Relaxed point defects in SrIn2Se4 (Pnma)

Each is one defect in a periodic cell, named by the atoms that it adds and removes. Nearby atoms may have rearranged, and its site needn't be the most stable one. Unless it was free, the lattice is the bulk crystal's, which may come from another functional.

One In vacancy (In23Se48Sr12, net moment 1 μB), relaxed in r2SCAN+rVV10:
83
Lattice="0 -12.1784 0 -12.2346 -24.3569 0 0 -24.3569 -14.3952" pbc="T T T"
Se -4.598 -43.653 -14.01
Se -4.6 -39.58 -14.004
Se -4.587 -35.527 -13.902
Se -1.09 -35.523 -13.297
Se -1.094 -31.463 -13.284
Se -1.086 -27.409 -13.285
In -7.122 -47.712 -12.988
In -7.107 -43.613 -13.025
In -7.095 -39.586 -12.993
In -11.422 -53.794 -12.834
In -11.429 -49.731 -12.841
In -11.443 -45.672 -12.831
Se -9.705 -51.759 -12.027
Se -9.724 -47.701 -12.024
Se -9.711 -43.647 -12.024
Sr -3.204 -37.578 -12.027
Sr -3.203 -33.485 -12.031
Sr -3.222 -29.43 -12.025
Se -6.547 -41.616 -11.255
Se -6.53 -37.566 -11.282
Se -6.545 -33.464 -11.316
Se -0.332 -29.412 -10.3
Se -0.355 -25.396 -10.303
Se -0.404 -21.323 -10.292
Se -3.642 -35.553 -9.677
Sr -9.295 -45.718 -9.561
Se -3.682 -31.46 -9.637
Se -3.659 -27.4 -9.597
Sr -9.339 -41.625 -9.549
Sr -9.286 -37.503 -9.543
In -5.486 -33.628 -8.854
In -5.465 -37.447 -8.758
In -5.34 -29.427 -8.75
In -1.122 -23.397 -8.692
In -1.133 -19.241 -8.713
In -1.113 -27.403 -8.622
Se -7.251 -39.578 -8.244
Se -7.212 -31.508 -8.191
Se -7.227 -35.502 -8.09
Se -10.863 -43.745 -7.593
Se -10.817 -39.544 -7.613
Se -10.892 -35.477 -7.545
Se -1.695 -25.38 -6.768
Se -1.941 -21.312 -6.833
Se -1.602 -17.271 -6.789
Se -4.281 -21.357 -6.424
Se -4.693 -25.441 -6.216
Se -5.028 -29.433 -6.1
In -11.33 -41.626 -5.801
In -11.07 -37.586 -5.683
In -10.823 -33.474 -5.613
In -7.048 -31.223 -5.564
In -6.856 -27.281 -5.618
Se -8.372 -33.438 -4.782
Se -8.738 -29.329 -4.848
Se -8.567 -25.368 -4.812
Sr -2.903 -19.217 -4.668
Sr -2.91 -15.277 -4.701
Sr -2.91 -23.417 -4.625
Se -11.956 -39.593 -4.088
Se -11.878 -35.494 -4.117
Se -11.939 -31.504 -4.113
Se -5.701 -23.345 -3.189
Se -5.717 -19.316 -3.174
Se -5.742 -27.384 -3.123
Sr -8.886 -23.337 -2.519
Sr -9.041 -31.456 -2.426
Sr -9.046 -27.365 -2.427
Se -2.489 -17.256 -2.274
Se -2.481 -13.216 -2.265
Se -2.493 -9.132 -2.288
In -5.145 -21.423 -1.451
In -0.741 -15.21 -1.517
In -5.144 -13.096 -1.453
In -0.724 -11.157 -1.536
In -0.741 -7.136 -1.521
In -5.12 -17.273 -1.434
Se -11.074 -33.501 -1.083
Se -11.108 -29.437 -1.089
Se -11.083 -25.35 -1.091
Se -7.642 -17.249 -0.464
Se -7.646 -25.364 -0.429
Se -7.645 -21.315 -0.433
